Relaxed structures: Pnma TiSi(210) on I4/mmm WSi2(001)

2 cells of TiSi(210) on 9 of WSi2(001), with [001] along [100]; the film is strained by −1.3% and −3.7% in the plane and +1.2% along its normal. The learned potential PET-MAD placed the film on the substrate, for up to three pairs of terminations. DFT then relaxed up to 6 Å on each side of the interface, with the rest of the substrate held and the rest of the film rigid, and the same atoms of each slab alone.

The strained slab of Pnma TiSi(210) alone (40 Si and 40 Ti atoms), relaxed in r2SCAN+rVV10:
80
Lattice="9.6108 0 0 0 9.6108 0 0 0 24" pbc="T T F"
Si 1.547 4.12 6.543
Si 6.352 4.12 6.543
Si 2.484 8.925 6.543
Si 7.29 8.925 6.543
Ti 1.411 1.656 6.964
Ti 6.216 1.656 6.964
Ti 2.621 6.461 6.963
Ti 7.426 6.461 6.963
Si 3.868 1.031 7.311
Si 8.673 1.031 7.311
Si 0.164 5.837 7.31
Si 4.969 5.837 7.31
Ti 3.853 3.565 7.466
Ti 8.658 3.565 7.466
Ti 0.178 8.37 7.466
Ti 4.984 8.37 7.466
Si 2.564 1.954 9.152
Si 7.37 1.954 9.152
Si 1.467 6.76 9.152
Si 6.273 6.76 9.152
Ti 1.448 4.24 9.252
Ti 6.254 4.24 9.252
Ti 2.583 9.045 9.252
Ti 7.389 9.045 9.252
Ti 0.21 1.358 9.795
Ti 5.016 1.358 9.795
Ti 3.822 6.163 9.795
Ti 8.627 6.163 9.795
Si 3.942 3.648 9.985
Si 8.747 3.648 9.985
Si 0.09 8.454 9.985
Si 4.895 8.454 9.985
Si 2.505 4.589 11.588
Si 7.311 4.589 11.588
Si 1.527 9.394 11.588
Si 6.333 9.394 11.588
Ti 2.59 2.066 11.731
Ti 7.395 2.066 11.731
Ti 1.442 6.87 11.731
Ti 6.247 6.87 11.731
Ti 0.185 3.995 12.266
Ti 4.99 3.995 12.266
Ti 3.848 8.8 12.267
Ti 8.653 8.8 12.267
Si 0.117 1.481 12.403
Si 4.923 1.481 12.403
Si 3.916 6.286 12.402
Si 8.721 6.286 12.402
Si 1.549 2.401 14.014
Si 6.355 2.401 14.014
Si 2.482 7.207 14.012
Si 7.288 7.207 14.012
Ti 2.604 4.698 14.184
Ti 7.41 4.698 14.184
Ti 1.425 9.502 14.184
Ti 6.231 9.502 14.184
Ti 3.862 1.807 14.745
Ti 8.667 1.807 14.745
Ti 0.17 6.613 14.745
Ti 4.976 6.613 14.745
Si 0.154 4.096 14.818
Si 4.959 4.096 14.818
Si 3.878 8.902 14.818
Si 8.683 8.902 14.818
Ti 1.449 2.47 16.524
Ti 6.255 2.47 16.524
Ti 2.584 7.275 16.522
Ti 7.39 7.275 16.522
Si 2.568 0.203 16.65
Si 7.374 0.203 16.65
Si 1.462 5.01 16.653
Si 6.267 5.01 16.653
Ti 3.819 4.384 17.009
Ti 8.624 4.384 17.009
Ti 0.211 9.188 17.009
Ti 5.017 9.188 17.009
Si 3.935 1.922 17.457
Si 8.74 1.922 17.457
Si 0.099 6.725 17.458
Si 4.904 6.725 17.458
